Relaxed structures: P-3m1 CaI2(0001) on P-421m BaS3(101)

6 cells of CaI2(0001) on 2 of BaS3(101), with [1-100] along [10-1]; the film is strained by +3.7% and +2.4% in the plane and −2.7% along its normal. The learned potential PET-MAD placed the film on the substrate, for up to three pairs of terminations. DFT then relaxed up to 6 Å on each side of the interface, with the rest of the substrate held and the rest of the film rigid, and the same atoms of each slab alone.

The interface (24 Ba, 18 Ca, 36 I and 72 S atoms), relaxed in r2SCAN+rVV10:
150
Lattice="0 8.0323 0 -13.7377 0 0 0 0 53.76" pbc="T T F"
S -9.108 2.552 6.842
S -2.24 2.552 6.842
Ba -10.295 7.825 7.676
Ba -3.426 7.825 7.676
S -11.452 4.747 8.109
S -4.583 4.747 8.109
S -13.682 7.42 8.142
S -6.813 7.42 8.142
S -8.08 5.816 8.42
S -1.211 5.816 8.42
S -10.237 3.094 8.488
S -3.368 3.094 8.488
Ba -6.928 2.901 9.169
Ba -0.059 2.901 9.169
S -12.546 7.954 9.802
S -5.677 7.954 9.802
S -9.065 0.553 10.495
S -2.197 0.553 10.495
Ba -10.315 5.653 11.021
Ba -3.446 5.653 11.021
S -11.548 2.691 11.729
S -4.679 2.691 11.729
S -6.878 5.264 11.755
S -0.009 5.264 11.755
S -10.327 1.046 12.071
S -3.458 1.046 12.071
S -8.1 3.614 12.08
S -1.231 3.614 12.08
Ba -6.869 0.601 12.799
Ba 0 0.601 12.799
S -12.507 5.719 13.356
S -5.638 5.719 13.356
S -9.072 6.453 14.023
S -2.204 6.453 14.023
Ba -10.303 3.538 14.579
Ba -3.434 3.538 14.579
S -11.534 0.525 15.299
S -4.665 0.525 15.299
S -6.869 3.091 15.318
S 0 3.091 15.318
S -8.1 1.456 15.64
S -1.231 1.456 15.64
S -10.303 6.923 15.621
S -3.434 6.923 15.621
Ba -6.869 6.475 16.36
Ba 0 6.475 16.36
S -12.507 3.561 16.916
S -5.638 3.561 16.916
S -9.072 4.294 17.584
S -2.204 4.294 17.584
Ba -10.303 1.38 18.14
Ba -3.434 1.38 18.14
S -6.869 0.932 18.879
S 0 0.932 18.879
S -11.534 6.399 18.86
S -4.665 6.399 18.86
S -10.303 4.765 19.182
S -3.434 4.765 19.182
S -8.1 7.33 19.201
S -1.231 7.33 19.201
Ba -6.869 4.317 19.921
Ba 0 4.317 19.921
S -12.507 1.403 20.477
S -5.638 1.403 20.477
S -9.072 2.136 21.144
S -2.204 2.136 21.144
Ba -10.303 7.254 21.701
Ba -3.434 7.254 21.701
S -4.683 4.237 22.434
S -6.897 6.815 22.439
S -0.01 6.805 22.433
S -11.522 4.245 22.456
S -3.448 2.588 22.743
S -1.252 5.163 22.712
S -10.296 2.596 22.759
S -8.112 5.171 22.806
Ba -13.725 2.153 23.468
Ba -6.909 2.197 23.484
S -12.516 7.272 24.047
S -5.63 7.313 24.008
S -2.241 7.956 24.71
S -9.094 7.949 24.764
Ba -3.421 5.002 25.255
Ba -10.397 4.998 25.358
S -0.047 4.666 25.777
S -4.673 2.14 25.91
S -11.524 2.033 26.103
S -1.255 3.035 26.22
S -6.759 4.817 26.204
S -3.442 0.534 26.301
S -10.236 0.451 26.426
S -8.005 3.207 26.561
Ba -6.8 0.106 26.858
Ba -0.042 0.067 26.942
S -12.733 5.22 27.467
S -5.413 5.36 27.739
I -2.821 6.651 29.641
I -5.598 2.097 29.718
I -8.307 6.66 29.809
I -0.793 2.471 30.025
I -10.236 2.584 30.11
I -12.316 6.784 30.309
Ca -5.589 5.163 30.594
Ca -3.219 1.127 31.558
Ca -0.935 5.209 31.65
Ca -7.875 1.178 31.674
Ca -10.125 5.193 31.875
Ca -12.388 1.29 32.025
I -3.464 3.927 32.922
I -5.521 7.559 32.945
I -7.564 3.947 33.077
I -1.075 7.857 33.453
I -12.478 3.992 33.565
I -10.017 7.905 33.563
I -10.128 2.535 36.779
I -5.549 2.535 36.779
I -0.97 2.535 36.779
I -12.418 6.551 36.779
I -7.839 6.551 36.779
I -3.26 6.551 36.779
Ca -12.418 1.192 38.501
Ca -7.838 1.192 38.501
Ca -3.259 1.192 38.501
Ca -10.128 5.208 38.501
Ca -5.549 5.208 38.501
Ca -0.97 5.208 38.501
I -12.418 3.864 40.221
I -7.839 3.864 40.221
I -3.26 3.864 40.221
I -10.128 7.881 40.221
I -5.549 7.881 40.221
I -0.97 7.881 40.221
I -10.136 2.513 43.564
I -5.557 2.513 43.564
I -0.977 2.513 43.564
I -12.425 6.529 43.564
I -7.846 6.529 43.564
I -3.267 6.529 43.564
Ca -12.425 1.171 45.277
Ca -7.846 1.171 45.277
Ca -3.266 1.171 45.277
Ca -10.135 5.187 45.277
Ca -5.556 5.187 45.277
Ca -0.977 5.187 45.277
I -12.424 3.84 46.976
I -7.844 3.84 46.976
I -3.265 3.84 46.976
I -10.134 7.856 46.976
I -5.555 7.856 46.976
I -0.975 7.856 46.976

The strained slab of P-3m1 CaI2(0001) alone (18 Ca and 36 I atoms), relaxed in r2SCAN+rVV10:
54
Lattice="0 8.0323 0 -13.7377 0 0 0 0 30.24" pbc="T T F"
I -5.557 2.561 6.649
I -10.137 2.564 6.66
I -0.978 2.564 6.656
I -12.425 6.582 6.65
I -7.852 6.579 6.652
I -3.266 6.585 6.655
Ca -12.426 1.215 8.363
Ca -7.844 1.218 8.361
Ca -3.269 1.221 8.363
Ca -10.139 5.236 8.364
Ca -5.556 5.234 8.358
Ca -0.976 5.237 8.365
I -12.425 3.888 10.075
I -7.849 3.892 10.075
I -3.267 3.895 10.079
I -10.132 7.91 10.075
I -5.554 7.905 10.077
I -0.981 7.911 10.078
I -10.135 2.533 13.394
I -5.556 2.533 13.394
I -0.976 2.533 13.394
I -12.424 6.549 13.394
I -7.845 6.549 13.394
I -3.266 6.549 13.394
Ca -12.424 1.19 15.115
Ca -7.845 1.19 15.115
Ca -3.266 1.19 15.115
Ca -10.135 5.206 15.115
Ca -5.555 5.206 15.115
Ca -0.976 5.206 15.115
I -12.424 3.862 16.835
I -7.845 3.862 16.835
I -3.266 3.862 16.835
I -10.135 7.879 16.835
I -5.555 7.879 16.835
I -0.976 7.879 16.835
I -10.142 2.511 20.179
I -5.563 2.511 20.179
I -0.984 2.511 20.179
I -12.432 6.527 20.179
I -7.853 6.527 20.179
I -3.273 6.527 20.179
Ca -12.431 1.169 21.891
Ca -7.852 1.169 21.891
Ca -3.273 1.169 21.891
Ca -10.142 5.185 21.891
Ca -5.562 5.185 21.891
Ca -0.983 5.185 21.891
I -12.43 3.837 23.591
I -7.851 3.837 23.591
I -3.271 3.837 23.591
I -10.14 7.854 23.591
I -5.561 7.854 23.591
I -0.982 7.854 23.591
